Relaxed surfaces of Pb4La2O7 (P-1)

Miller indices refer to the conventional cell with roughly a = 7.7 Å, b = 7.7 Å, c = 10.2 Å, alpha = 72.6°, beta = 84.3°, gamma = 61.7°. A slab's termination, or an adsorbate's site, needn't be the most stable one. Unless it was free, the lattice is the bulk crystal's, which may come from another functional.

A (001) slab (8 La, 28 O and 16 Pb atoms), relaxed in r2SCAN+rVV10:
52
Lattice="7.6806 0 0 3.6027 6.7939 0 0 0 32.0147" pbc="T T F"
Pb 7.591 4.552 7.812
Pb 1.423 0.866 7.887
Pb 5.44 1.048 8.143
Pb 3.509 4.338 8.15
O 9.512 5.72 8.205
O 3.441 0.105 8.324
O 1.758 2.99 8.335
O 7.008 4.205 9.921
O 1.192 0.722 10.045
O 5.461 1.056 10.319
O 3.529 4.362 10.331
La 6.981 6.54 10.839
La 9.111 3.154 10.854
La 5.318 3.179 11.493
La 10.866 6.57 11.481
O 3.233 1.872 12.012
O 8.77 5.364 12.006
O 7.491 2.195 12.267
O 5.29 5.518 12.411
O 5.258 2.818 14.029
O 10.54 6.736 14.024
O 2.792 4.004 14.124
Pb 3.252 1.874 14.191
Pb 8.785 5.383 14.19
Pb 7.289 2.072 14.443
Pb 4.71 5.171 14.516
Pb 4.983 0.672 17.499
Pb 2.404 3.772 17.572
Pb 0.908 0.46 17.825
Pb 6.442 3.969 17.824
O 6.901 1.839 17.891
O 4.435 3.025 17.986
O 10.437 5.901 17.991
O 4.403 0.325 19.604
O 2.203 3.648 19.748
O 0.923 0.479 20.009
O 6.46 3.971 20.002
La 4.376 2.664 20.522
La 10.111 6.067 20.534
La 8.263 2.689 21.161
La 6.315 6.097 21.176
O 6.164 1.481 21.684
O 4.232 4.787 21.696
O 8.501 5.121 21.97
O 2.685 1.638 22.094
O 7.935 2.853 23.68
O 6.252 5.738 23.69
O 0.181 0.123 23.81
Pb 6.185 1.505 23.865
Pb 4.253 4.795 23.872
Pb 8.27 4.977 24.128
Pb 2.103 1.291 24.203
